Relaxed structures: R-3m PdCoO2(01-15) on Cmcm YGe3(010)

4 cells of PdCoO2(01-15) on 5 of YGe3(010), with [2-1-10] along [101]; the film is strained by −0.3% and −3.6% in the plane and +2.3% along its normal. The learned potential PET-MAD placed the film on the substrate, for up to three pairs of terminations. DFT then relaxed up to 6 Å on each side of the interface, with the rest of the substrate held and the rest of the film rigid, and the same atoms of each slab alone.

The interface (24 Co, 60 Ge, 48 O, 24 Pd and 20 Y atoms), relaxed in r2SCAN+rVV10:
176
Lattice="3.8862 3.9983 0 -11.6587 7.9966 0 0 0 46.08" pbc="T T F"
Ge 0.968 1.999 7.114
Ge -4.857 3.998 7.144
Ge -0.97 3.998 7.144
Ge 2.916 3.998 7.144
Ge -6.805 5.997 7.114
Ge -2.919 5.997 7.114
Ge 0.968 5.997 7.114
Ge -8.743 7.997 7.144
Ge -4.856 7.997 7.144
Ge -6.805 9.995 7.114
Ge -2.911 2.006 9.6
Ge 0.975 2.007 9.6
Ge -4.867 3.996 9.647
Ge -0.981 3.996 9.647
Ge 2.905 3.996 9.647
Ge -6.797 6.005 9.6
Ge -2.911 6.005 9.6
Ge -8.754 7.995 9.647
Ge -4.867 7.995 9.647
Ge -6.797 10.003 9.6
Y -0.972 1.999 11.909
Y -8.744 5.997 11.909
Y -4.858 5.998 11.909
Y -0.972 5.998 11.909
Y -8.744 9.996 11.909
Ge -2.915 3.998 12.873
Ge 0.972 3.998 12.873
Ge -10.687 7.997 12.873
Ge -6.801 7.997 12.873
Ge -2.915 7.997 12.873
Ge -4.858 3.998 14.47
Ge -0.972 3.998 14.47
Ge 2.915 3.998 14.47
Ge -8.744 7.997 14.47
Ge -4.858 7.997 14.47
Y -2.915 1.999 15.433
Y 0.972 1.999 15.433
Y -6.801 5.997 15.433
Y -2.915 5.997 15.433
Y -6.801 9.996 15.433
Ge -0.972 1.999 17.721
Ge -2.915 3.998 17.675
Ge 0.972 3.998 17.675
Ge -8.744 5.997 17.721
Ge -4.858 5.998 17.721
Ge -0.972 5.998 17.721
Ge -10.687 7.997 17.675
Ge -6.801 7.997 17.675
Ge -2.915 7.997 17.675
Ge -8.744 9.996 17.721
Ge -2.915 3.998 20.144
Ge 0.972 3.998 20.144
Ge -10.687 7.997 20.144
Ge -6.801 7.997 20.144
Ge -2.915 7.997 20.144
Ge -0.972 1.999 20.19
Ge -8.744 5.997 20.19
Ge -4.858 5.997 20.19
Ge -0.972 5.997 20.19
Ge -8.744 9.996 20.19
Y -0.95 3.992 22.357
Y 2.973 3.974 22.446
Y -4.921 4.069 22.388
Y -8.714 8.01 22.473
Y -4.885 8.009 22.456
Ge 0.841 6.024 23.115
Ge -2.877 6.024 23.263
Ge 1.117 1.99 23.566
Ge -6.9 6.029 23.633
Ge -6.752 9.982 23.742
Ge -1.117 2.046 24.53
Ge -4.729 5.903 24.849
Ge -0.98 6.006 24.863
Ge -8.75 6.251 25.48
Ge -8.627 9.992 25.485
Y 0.922 4.034 25.958
Y -2.805 7.961 26.044
Y -6.385 7.918 26.114
Y 0.426 0.533 26.387
Pd -1.751 2.757 26.625
Pd -0.884 6.03 27.246
Y -3.616 4.761 27.322
Pd -8.799 8.135 27.332
Pd -6.956 10.176 27.516
O -5.859 4.92 28.007
O -3.875 6.973 27.998
O 1.748 3.195 28.131
Co -3.9 8.891 28.348
O -0.134 1.151 28.382
Co -5.756 6.784 28.388
Co -0.07 3.017 28.54
Co 1.892 5.036 28.537
O -7.632 6.737 28.605
O -5.72 8.677 28.572
O -1.97 2.949 28.724
O 0.038 4.877 28.73
Pd -4.904 3.893 29.542
Pd -8.814 9.983 29.451
Pd -2.89 5.987 29.563
Pd -10.704 7.976 29.589
O -5.882 6.995 30.406
O -3.932 8.978 30.372
O -0.065 3.055 30.459
O 1.866 5.039 30.459
Co -7.727 6.855 30.507
Co -5.794 8.849 30.504
Co -1.929 2.919 30.618
Co 0.019 4.914 30.617
O -9.595 6.741 30.686
O -7.683 8.764 30.664
O -3.791 2.786 30.776
O -1.841 4.794 30.779
Pd 1.014 1.882 31.623
Pd 2.95 3.87 31.619
Pd -4.83 5.874 31.622
Pd -2.897 7.884 31.639
O -7.792 6.951 32.425
O -5.852 8.948 32.419
O -1.973 2.974 32.492
O -0.031 4.974 32.496
Co -3.831 2.843 32.649
Co -1.887 4.844 32.649
Co -9.648 6.818 32.598
Co -7.71 8.822 32.592
O -3.741 4.709 32.801
O -1.802 6.713 32.807
O -9.563 8.691 32.783
O -7.619 10.69 32.782
Pd -0.888 1.804 33.657
Pd 1.055 3.803 33.657
Pd -6.717 5.803 33.657
Pd -4.774 7.802 33.657
O -3.872 2.898 34.514
O -1.929 4.897 34.514
O -9.701 6.896 34.514
O -7.758 8.895 34.514
Co -3.79 4.768 34.688
Co -1.846 6.768 34.688
Co -9.619 8.767 34.688
Co -7.676 10.766 34.688
O 0.189 0.637 34.845
O 2.132 2.636 34.845
O -5.641 4.635 34.845
O -3.698 6.634 34.845
Pd -0.85 3.734 35.694
Pd 1.093 5.733 35.694
Pd -6.679 7.732 35.694
Pd -4.736 9.732 35.694
O -3.831 4.831 36.584
O -1.888 6.83 36.584
O -9.66 8.829 36.584
O -7.717 10.829 36.584
Co 0.14 0.705 36.758
Co 2.083 2.704 36.758
Co -5.69 4.703 36.758
Co -3.747 6.703 36.758
O 0.234 2.567 36.88
O 2.177 4.566 36.88
O -5.596 6.566 36.88
O -3.653 8.565 36.88
Pd -2.717 3.624 37.719
Pd -0.774 5.623 37.719
Pd -8.547 7.623 37.719
Pd -6.603 9.622 37.719
O 0.045 0.823 38.626
O 1.988 2.822 38.626
O -5.784 4.821 38.626
O -3.841 6.82 38.626
Co 0.124 2.692 38.703
Co 2.067 4.691 38.703
Co -5.706 6.691 38.703
Co -3.763 8.69 38.703
O -1.685 2.512 38.949
O 0.258 4.511 38.949
O -7.514 6.51 38.949
O -5.571 8.51 38.949

The strained slab of R-3m PdCoO2(01-15) alone (24 Co, 48 O and 24 Pd atoms), relaxed in r2SCAN+rVV10:
96
Lattice="3.8862 3.9983 0 -11.6587 7.9966 0 0 0 25.6" pbc="T T F"
Pd -3.073 4.107 7.159
Pd -1.13 6.106 7.159
Pd -8.903 8.105 7.159
Pd -6.96 10.104 7.159
O -0.105 1.121 7.837
O 1.838 3.12 7.837
O -5.934 5.119 7.837
O -3.991 7.118 7.837
Co 0.028 2.942 8.06
Co 1.971 4.941 8.06
Co -5.801 6.94 8.06
Co -3.858 8.939 8.06
O -1.855 2.835 8.157
O 0.088 4.834 8.157
O -7.685 6.834 8.157
O -5.742 8.833 8.157
Pd -4.913 4.012 9.098
Pd -2.97 6.011 9.098
Pd -10.742 8.01 9.098
Pd -8.799 10.009 9.098
O -0.087 3.071 9.91
O 1.856 5.07 9.91
O -5.916 7.069 9.91
O -3.973 9.068 9.91
Co -1.941 2.939 10.064
Co 0.002 4.938 10.064
Co -7.771 6.938 10.064
Co -5.827 8.937 10.064
O -3.8 2.812 10.239
O -1.857 4.812 10.239
O -9.63 6.811 10.239
O -7.686 8.81 10.239
Pd 0.988 1.913 11.108
Pd 2.931 3.912 11.108
Pd -4.841 5.911 11.108
Pd -2.898 7.91 11.108
O -1.991 3.008 11.961
O -0.048 5.007 11.961
O -7.821 7.006 11.961
O -5.877 9.005 11.961
Co -3.848 2.877 12.126
Co -1.905 4.877 12.126
Co -9.677 6.876 12.126
Co -7.734 8.875 12.126
O -3.763 4.749 12.292
O -1.82 6.748 12.292
O -9.592 8.747 12.292
O -7.649 10.746 12.292
Pd -0.911 1.849 13.159
Pd 1.032 3.848 13.159
Pd -6.74 5.847 13.159
Pd -4.797 7.847 13.159
O -3.895 2.943 14.016
O -1.952 4.942 14.016
O -9.725 6.941 14.016
O -7.782 8.94 14.016
Co -3.813 4.813 14.19
Co -1.87 6.812 14.19
Co -9.642 8.812 14.19
Co -7.699 10.811 14.19
O 0.165 0.682 14.347
O 2.108 2.681 14.347
O -5.664 4.68 14.347
O -3.721 6.679 14.347
Pd -0.873 3.779 15.196
Pd 1.07 5.778 15.196
Pd -6.702 7.777 15.196
Pd -4.759 9.776 15.196
O -3.854 4.876 16.085
O -1.911 6.875 16.085
O -9.683 8.874 16.085
O -7.74 10.874 16.085
Co 0.116 0.75 16.26
Co 2.059 2.749 16.26
Co -5.713 4.748 16.26
Co -3.77 6.747 16.26
O 0.211 2.612 16.382
O 2.154 4.611 16.382
O -5.619 6.61 16.382
O -3.676 8.61 16.382
Pd -2.74 3.669 17.221
Pd -0.797 5.668 17.221
Pd -8.57 7.667 17.221
Pd -6.627 9.666 17.221
O 0.022 0.868 18.128
O 1.965 2.867 18.128
O -5.808 4.866 18.128
O -3.864 6.865 18.128
Co 0.101 2.737 18.205
Co 2.044 4.736 18.205
Co -5.729 6.735 18.205
Co -3.786 8.735 18.205
O -1.708 2.557 18.451
O 0.235 4.556 18.451
O -7.537 6.555 18.451
O -5.594 8.554 18.451

The interface (24 Co, 60 Ge, 48 O, 24 Pd and 20 Y atoms), relaxed in r2SCAN+rVV10:
176
Lattice="3.8862 3.9983 0 -11.6587 7.9966 0 0 0 46.08" pbc="T T F"
Ge 0.968 1.999 7.05
Ge -6.805 5.997 7.05
Ge -2.919 5.997 7.05
Ge 0.968 5.997 7.05
Ge -6.805 9.995 7.05
Ge -4.857 3.998 7.08
Ge -0.97 3.998 7.08
Ge 2.916 3.998 7.08
Ge -8.743 7.997 7.08
Ge -4.856 7.997 7.08
Ge -2.911 2.006 9.536
Ge 0.975 2.007 9.536
Ge -6.797 6.005 9.536
Ge -2.911 6.005 9.536
Ge -6.797 10.003 9.536
Ge -4.867 3.996 9.583
Ge -0.981 3.996 9.583
Ge 2.905 3.996 9.583
Ge -8.754 7.995 9.583
Ge -4.867 7.995 9.583
Y -0.972 1.999 11.845
Y -8.744 5.997 11.845
Y -4.858 5.998 11.845
Y -0.972 5.998 11.845
Y -8.744 9.996 11.845
Ge -2.915 3.998 12.809
Ge 0.972 3.998 12.809
Ge -10.687 7.997 12.809
Ge -6.801 7.997 12.809
Ge -2.915 7.997 12.809
Ge -4.858 3.998 14.406
Ge -0.972 3.998 14.406
Ge 2.915 3.998 14.406
Ge -8.744 7.997 14.406
Ge -4.858 7.997 14.406
Y -2.915 1.999 15.369
Y 0.972 1.999 15.369
Y -6.801 5.997 15.369
Y -2.915 5.997 15.369
Y -6.801 9.996 15.369
Ge -2.915 3.998 17.611
Ge 0.972 3.998 17.611
Ge -10.687 7.997 17.611
Ge -6.801 7.997 17.611
Ge -2.915 7.997 17.611
Ge -0.972 1.999 17.657
Ge -8.744 5.997 17.657
Ge -4.858 5.998 17.657
Ge -0.972 5.998 17.657
Ge -8.744 9.996 17.657
Ge -0.972 1.999 20.126
Ge -2.915 3.998 20.08
Ge 0.972 3.998 20.08
Ge -8.744 5.997 20.126
Ge -4.858 5.997 20.126
Ge -0.972 5.997 20.126
Ge -10.687 7.997 20.08
Ge -6.801 7.997 20.08
Ge -2.915 7.997 20.08
Ge -8.744 9.996 20.126
Y -0.956 3.971 22.344
Y 2.912 3.976 22.341
Y -4.858 4.014 22.353
Y -8.717 8.002 22.385
Y -4.867 7.993 22.373
Ge 1.031 1.951 23.32
Ge -2.897 5.996 23.264
Ge 0.938 5.97 23.258
Ge -6.823 10.029 23.435
Ge -6.838 5.947 23.451
Ge -0.964 1.929 24.771
Ge -4.771 5.936 24.915
Ge -0.977 6.044 24.93
Ge -8.851 6.311 25.013
Ge -8.739 9.958 25.081
Y -2.852 3.973 25.664
Y 0.879 4.027 25.839
Y -6.506 7.911 25.75
Y -10.978 8.253 26.567
Y -2.608 7.914 26.662
O -1.704 2.881 27.525
O -7.416 6.844 27.559
O -5.565 8.753 27.598
O 0.279 4.82 27.726
Co -9.262 6.609 27.746
Co -3.534 2.67 27.835
Co -1.564 4.709 27.846
O -3.468 4.57 27.883
Co -7.462 8.742 27.858
O -1.556 6.62 28.013
O -9.314 8.529 27.982
O -7.296 10.602 27.985
Pd -0.603 1.696 28.76
Pd 1.362 3.667 28.915
Pd -6.42 5.699 28.873
Pd -4.502 7.669 28.891
O -9.378 6.738 29.722
O -3.576 2.774 29.759
O -1.651 4.759 29.758
O -7.453 8.751 29.796
Co -3.495 4.631 29.876
Co -1.546 6.628 29.913
Co -9.307 8.603 29.891
Co -7.345 10.62 29.893
O 0.481 0.51 30.031
O -5.352 4.504 30.069
O -3.405 6.502 30.072
O -9.207 10.479 30.063
Pd -0.567 3.603 30.946
Pd 1.387 5.614 30.948
Pd -4.438 9.596 30.946
Pd -6.391 7.605 30.986
O -3.53 4.688 31.775
O -1.588 6.689 31.795
O -9.361 8.685 31.785
O -7.411 10.691 31.785
Co 0.44 0.566 31.945
Co 2.39 2.559 31.953
Co -5.388 4.561 31.958
Co -3.446 6.559 31.959
O 0.528 2.435 32.123
O 2.471 4.433 32.123
O -5.3 6.427 32.136
O -3.359 8.43 32.132
Pd -2.451 3.534 32.987
Pd -0.508 5.533 32.987
Pd -8.281 7.532 32.987
Pd -6.338 9.531 32.987
O 0.394 0.626 33.851
O 2.338 2.626 33.851
O -5.435 4.625 33.851
O -3.492 6.624 33.851
Co 0.477 2.498 34.017
Co 2.42 4.497 34.017
Co -5.353 6.496 34.017
Co -3.41 8.495 34.017
O -1.38 2.37 34.191
O 0.563 4.369 34.191
O -7.21 6.368 34.191
O -5.266 8.367 34.191
Pd -4.352 3.46 35.029
Pd -2.409 5.459 35.029
Pd -10.181 7.459 35.029
Pd -8.238 9.458 35.029
O 0.434 2.561 35.903
O 2.377 4.56 35.903
O -5.396 6.559 35.903
O -3.453 8.558 35.903
Co -1.426 2.432 36.088
Co 0.517 4.431 36.088
Co -7.256 6.43 36.088
Co -5.313 8.429 36.088
O -3.284 2.304 36.247
O -1.341 4.303 36.247
O -9.114 6.302 36.247
O -7.17 8.301 36.247
Pd -4.271 5.356 37.035
Pd -2.328 7.356 37.035
Pd -10.1 9.355 37.035
Pd -8.157 11.354 37.035
O -1.517 2.539 37.996
O 0.426 4.538 37.996
O -7.347 6.538 37.996
O -5.404 8.537 37.996
Co -3.401 2.434 38.101
Co -1.458 4.433 38.101
Co -9.23 6.432 38.101
Co -7.287 8.431 38.101
O -3.268 4.254 38.336
O -1.325 6.253 38.336
O -9.098 8.252 38.336
O -7.155 10.251 38.336
Pd -0.276 1.285 38.993
Pd 1.667 3.284 38.993
Pd -6.105 5.283 38.993
Pd -4.162 7.282 38.993

The strained slab of R-3m PdCoO2(01-15) alone (24 Co, 48 O and 24 Pd atoms), relaxed in r2SCAN+rVV10:
96
Lattice="3.8862 3.9983 0 -11.6587 7.9966 0 0 0 25.6" pbc="T T F"
O -1.661 2.802 7.176
O 0.283 4.801 7.176
O -7.49 6.8 7.176
O -5.547 8.799 7.176
Co -3.473 2.626 7.394
Co -1.53 4.625 7.394
Co -9.303 6.624 7.394
Co -7.36 8.623 7.394
O -3.402 4.503 7.481
O -1.459 6.502 7.481
O -9.232 8.501 7.481
O -7.289 10.501 7.481
Pd -0.613 1.678 8.378
Pd 1.33 3.677 8.378
Pd -6.442 5.676 8.378
Pd -4.499 7.676 8.378
O -3.566 2.729 9.223
O -1.623 4.728 9.223
O -9.395 6.727 9.223
O -7.452 8.726 9.223
Co -3.476 4.596 9.348
Co -1.533 6.595 9.348
Co -9.305 8.594 9.348
Co -7.362 10.593 9.348
O -5.335 4.469 9.526
O -3.391 6.468 9.526
O -11.164 8.467 9.526
O -9.221 10.467 9.526
Pd -0.544 3.569 10.398
Pd 1.399 5.568 10.398
Pd -6.373 7.567 10.398
Pd -4.43 9.566 10.398
O -3.525 4.664 11.26
O -1.582 6.663 11.26
O -9.354 8.662 11.26
O -7.411 10.661 11.26
Co 0.451 0.532 11.411
Co 2.394 2.531 11.411
Co -5.378 4.53 11.411
Co -3.435 6.529 11.411
O 0.534 2.406 11.581
O 2.477 4.405 11.581
O -5.296 6.404 11.581
O -3.352 8.403 11.581
Pd -2.448 3.509 12.445
Pd -0.505 5.508 12.445
Pd -8.277 7.507 12.445
Pd -6.334 9.506 12.445
O 0.398 0.602 13.309
O 2.341 2.601 13.309
O -5.431 4.6 13.309
O -3.488 6.599 13.309
Co 0.48 2.473 13.474
Co 2.423 4.472 13.474
Co -5.349 6.471 13.474
Co -3.406 8.47 13.474
O -1.376 2.345 13.649
O 0.567 4.344 13.649
O -7.206 6.343 13.649
O -5.263 8.342 13.649
Pd -4.348 3.435 14.487
Pd -2.405 5.434 14.487
Pd -10.178 7.434 14.487
Pd -8.235 9.433 14.487
O 0.437 2.536 15.361
O 2.381 4.535 15.361
O -5.392 6.534 15.361
O -3.449 8.533 15.361
Co -1.423 2.407 15.546
Co 0.52 4.406 15.546
Co -7.252 6.405 15.546
Co -5.309 8.404 15.546
O -3.28 2.279 15.705
O -1.337 4.278 15.705
O -9.11 6.277 15.705
O -7.167 8.276 15.705
Pd -4.267 5.331 16.493
Pd -2.324 7.331 16.493
Pd -10.097 9.33 16.493
Pd -8.153 11.329 16.493
O -1.514 2.514 17.453
O 0.429 4.514 17.453
O -7.343 6.513 17.453
O -5.4 8.512 17.453
Co -3.397 2.409 17.559
Co -1.454 4.408 17.559
Co -9.227 6.407 17.559
Co -7.284 8.406 17.559
O -3.265 4.229 17.794
O -1.322 6.228 17.794
O -9.094 8.227 17.794
O -7.151 10.226 17.794
Pd -0.272 1.26 18.45
Pd 1.671 3.259 18.45
Pd -6.101 5.258 18.45
Pd -4.158 7.257 18.45

The interface (24 Co, 60 Ge, 48 O, 24 Pd and 20 Y atoms), relaxed in r2SCAN+rVV10:
176
Lattice="3.8862 3.9983 0 -11.6587 7.9966 0 0 0 44.8" pbc="T T F"
Ge 0.972 1.987 6.552
Ge -4.83 4.003 6.573
Ge -0.944 4.003 6.573
Ge 2.942 4.003 6.573
Ge -6.801 5.985 6.552
Ge -2.914 5.985 6.552
Ge 0.972 5.985 6.552
Ge -8.717 8.002 6.573
Ge -4.83 8.002 6.573
Ge -6.801 9.984 6.552
Y -0.973 1.996 9.019
Y -4.859 5.995 9.019
Y -0.973 5.995 9.019
Y -8.745 9.993 9.019
Y -4.859 9.993 9.019
Ge -2.915 3.995 9.894
Ge 0.971 3.995 9.894
Ge -10.688 7.993 9.894
Ge -6.801 7.993 9.894
Ge -2.915 7.993 9.894
Ge -4.858 3.998 11.504
Ge -0.972 3.998 11.504
Ge 2.915 3.998 11.504
Ge -8.744 7.997 11.504
Ge -4.858 7.997 11.504
Y -2.915 1.999 12.468
Y 0.972 1.999 12.468
Y -6.801 5.997 12.468
Y -2.915 5.997 12.468
Y -6.801 9.996 12.468
Ge -2.915 3.998 14.71
Ge 0.972 3.998 14.71
Ge -10.687 7.997 14.71
Ge -6.801 7.997 14.71
Ge -2.915 7.997 14.71
Ge -0.972 1.999 14.755
Ge -8.744 5.997 14.755
Ge -4.858 5.998 14.755
Ge -0.972 5.998 14.755
Ge -8.744 9.996 14.755
Ge -0.972 1.999 17.224
Ge -2.915 3.998 17.179
Ge 0.972 3.998 17.179
Ge -8.744 5.997 17.224
Ge -4.858 5.997 17.224
Ge -0.972 5.997 17.224
Ge -10.687 7.997 17.179
Ge -6.801 7.997 17.179
Ge -2.915 7.997 17.179
Ge -8.744 9.996 17.224
Y -4.858 3.998 19.466
Y -0.972 3.998 19.466
Y 2.915 3.998 19.466
Y -8.744 7.997 19.466
Y -4.858 7.997 19.466
Ge -2.915 1.999 20.43
Ge 0.972 1.999 20.43
Ge -6.801 5.997 20.43
Ge -2.915 5.998 20.43
Ge -6.801 9.996 20.43
Ge -0.932 2.052 22.04
Ge -4.895 5.983 22.001
Ge -0.948 5.987 22.014
Ge -8.734 10.024 22.049
Ge -4.896 9.992 22.044
Y -2.93 7.93 22.793
Y -2.938 4.048 22.865
Y 1.066 4.073 23.042
Y -6.861 7.97 22.953
Y -10.661 8.034 23.096
Ge -6.722 5.645 24.983
Ge -4.803 7.616 24.977
Ge -2.901 2.372 25.128
Ge -1.082 4.347 25.119
Ge 1.387 2.246 25.428
Ge -5.045 3.84 25.433
Ge -3.114 5.884 25.427
Ge 3.244 4.388 25.504
Ge -8.938 7.397 25.812
Ge -6.91 9.453 25.819
Pd 0.812 4.555 26.671
Pd -1.108 2.585 26.795
Pd -6.53 7.168 26.853
Pd -4.559 9.151 26.87
O -9.571 7.993 27.501
O -7.621 9.998 27.487
O -3.545 4.027 27.739
Co -11.481 7.887 27.72
Co -9.522 9.875 27.713
Co -5.371 3.869 27.806
Co -3.428 5.868 27.814
O -1.607 6.028 27.752
O -5.326 5.763 27.997
O -3.381 7.765 27.995
O 0.324 1.714 28.092
O 2.247 3.713 28.072
Pd -8.452 6.916 28.893
Pd -6.507 8.915 28.884
Pd -2.599 2.881 28.986
Pd -0.641 4.867 28.957
O -11.389 7.877 29.745
O -9.443 9.879 29.734
O -5.519 3.974 29.777
O -3.577 5.973 29.774
Co 0.36 1.748 29.934
Co 2.298 3.75 29.925
Co -5.428 5.838 29.881
Co -3.484 7.838 29.882
O -7.31 5.729 30.049
O -5.366 7.727 30.046
O -1.503 1.632 30.105
O 0.441 3.628 30.099
Pd -2.524 4.8 30.969
Pd -0.585 6.797 30.974
Pd -8.371 8.776 30.961
Pd -6.431 10.772 30.964
O 0.316 1.854 31.826
O 2.26 3.852 31.822
O -5.496 5.887 31.792
O -3.554 7.886 31.792
Co -1.539 1.722 31.975
Co 0.404 3.722 31.974
Co -7.353 5.757 31.956
Co -5.411 7.756 31.956
O -1.454 3.602 32.135
O 0.489 5.6 32.136
O -7.269 7.622 32.138
O -5.324 9.619 32.138
Pd -4.424 4.711 33
Pd -2.481 6.711 33
Pd -10.254 8.71 33
Pd -8.31 10.709 33
O -1.579 1.807 33.857
O 0.364 3.806 33.857
O -7.408 5.805 33.857
O -5.465 7.804 33.857
Co -1.496 3.677 34.031
Co 0.447 5.676 34.031
Co -7.326 7.676 34.031
Co -5.383 9.675 34.031
O -3.348 3.544 34.187
O -1.405 5.543 34.187
O -9.177 7.542 34.187
O -7.234 9.542 34.187
Pd -0.5 0.644 35.037
Pd 1.443 2.643 35.037
Pd -6.329 4.642 35.037
Pd -4.386 6.641 35.037
O -1.538 3.74 35.926
O 0.405 5.739 35.926
O -7.367 7.738 35.926
O -5.424 9.738 35.926
Co -3.397 3.612 36.101
Co -1.454 5.611 36.101
Co -9.226 7.611 36.101
Co -7.283 9.61 36.101
O -3.303 5.474 36.223
O -1.359 7.474 36.223
O -9.132 9.473 36.223
O -7.189 11.472 36.223
Pd -0.424 2.533 37.062
Pd 1.519 4.532 37.062
Pd -6.253 6.531 37.062
Pd -4.31 8.53 37.062
O -3.491 3.73 37.969
Co -3.412 5.599 38.046
O -1.548 5.729 37.969
Co -1.469 7.599 38.046
O -9.32 7.728 37.969
Co -9.242 9.598 38.046
O -7.377 9.727 37.969
Co -7.299 11.597 38.046
O 0.608 1.421 38.292
O 2.551 3.42 38.292
O -5.221 5.419 38.292
O -3.278 7.418 38.292
